Relaxed structures: Au(001) on ZrO2(001) (tetragonal zirconia structure)

The metal film is strained to fit the substrate, and the learned potential PET-MAD placed it. DFT then relaxed the substrate's upper half and the film's two nearest planes, with the rest of the film rigid.

The substrate's slab alone (40 O and 20 Zr atoms), relaxed in r2SCAN+rVV10:
60
Lattice="3.5935 7.187 0 -7.187 3.5935 0 0 0 29.6095" pbc="T T F"
O -5.426 3.592 5.5
O -1.832 3.592 5.5
O 1.761 3.592 5.5
O -1.832 7.185 5.5
O 1.761 7.185 5.5
Zr -3.631 3.592 6.444
Zr -0.037 3.592 6.444
Zr -3.631 7.185 6.444
Zr -0.037 7.185 6.444
Zr 3.556 7.185 6.444
O -0.031 1.795 7.387
O -3.624 5.389 7.387
O -0.031 5.389 7.387
O -3.624 8.982 7.387
O -0.031 8.982 7.387
O -5.412 3.592 8.101
O -1.819 3.592 8.101
O 1.775 3.592 8.101
O -1.819 7.186 8.101
O 1.775 7.186 8.101
Zr -1.796 1.796 9.085
Zr -5.389 5.389 9.085
Zr -1.796 5.389 9.085
Zr 1.798 5.389 9.085
Zr -1.796 8.983 9.085
O -3.594 1.797 10.118
O 0 1.797 10.118
O -3.594 5.39 10.118
O 0 5.39 10.118
O -3.594 8.984 10.118
O -5.391 3.593 10.73
O -1.798 3.593 10.73
O 1.795 3.593 10.73
O -1.798 7.187 10.73
O 1.796 7.187 10.73
Zr -3.595 3.588 11.728
Zr -0.001 3.588 11.728
Zr -3.595 7.181 11.728
Zr -0.001 7.181 11.728
Zr -3.595 10.775 11.728
O -0.005 1.791 12.699
O -3.599 5.385 12.699
O -0.005 5.385 12.699
O -3.599 8.978 12.699
O -0.005 8.978 12.699
O -5.401 3.587 13.439
O -1.808 3.587 13.439
O 1.786 3.587 13.439
O -1.808 7.181 13.439
O 1.786 7.181 13.439
Zr -1.816 1.79 14.374
Zr -5.41 5.384 14.374
Zr -1.816 5.384 14.374
Zr 1.777 5.384 14.374
Zr -1.816 8.977 14.374
O -0.018 1.79 15.314
O -3.611 5.384 15.314
O -0.018 5.384 15.314
O -3.611 8.977 15.314
O -0.018 8.977 15.314

The strained film alone (32 Au atoms), relaxed in r2SCAN+rVV10:
32
Lattice="3.5935 7.187 0 -7.187 3.5935 0 0 0 29.6095" pbc="T T F"
Au -1.771 1.249 17.349
Au 0.924 2.147 17.349
Au -5.364 3.045 17.349
Au -2.669 3.944 17.349
Au 0.026 4.842 17.349
Au 2.721 5.74 17.349
Au -3.568 6.639 17.349
Au -0.873 7.537 17.349
Au 0.026 0.351 19.467
Au -3.568 2.147 19.467
Au -0.873 3.046 19.467
Au 1.823 3.944 19.467
Au -4.466 4.842 19.467
Au -1.771 5.741 19.467
Au 0.924 6.639 19.467
Au -2.669 8.436 19.467
Au -1.768 1.252 21.593
Au 0.927 2.151 21.593
Au -5.362 3.049 21.593
Au -2.667 3.947 21.593
Au 0.028 4.846 21.593
Au 2.724 5.744 21.593
Au -3.565 6.642 21.593
Au -0.87 7.541 21.593
Au 0.029 0.354 23.643
Au -3.565 2.151 23.643
Au -0.87 3.049 23.643
Au 1.825 3.947 23.643
Au -4.463 4.846 23.643
Au -1.768 5.744 23.643
Au 0.927 6.643 23.643
Au -2.667 8.439 23.643
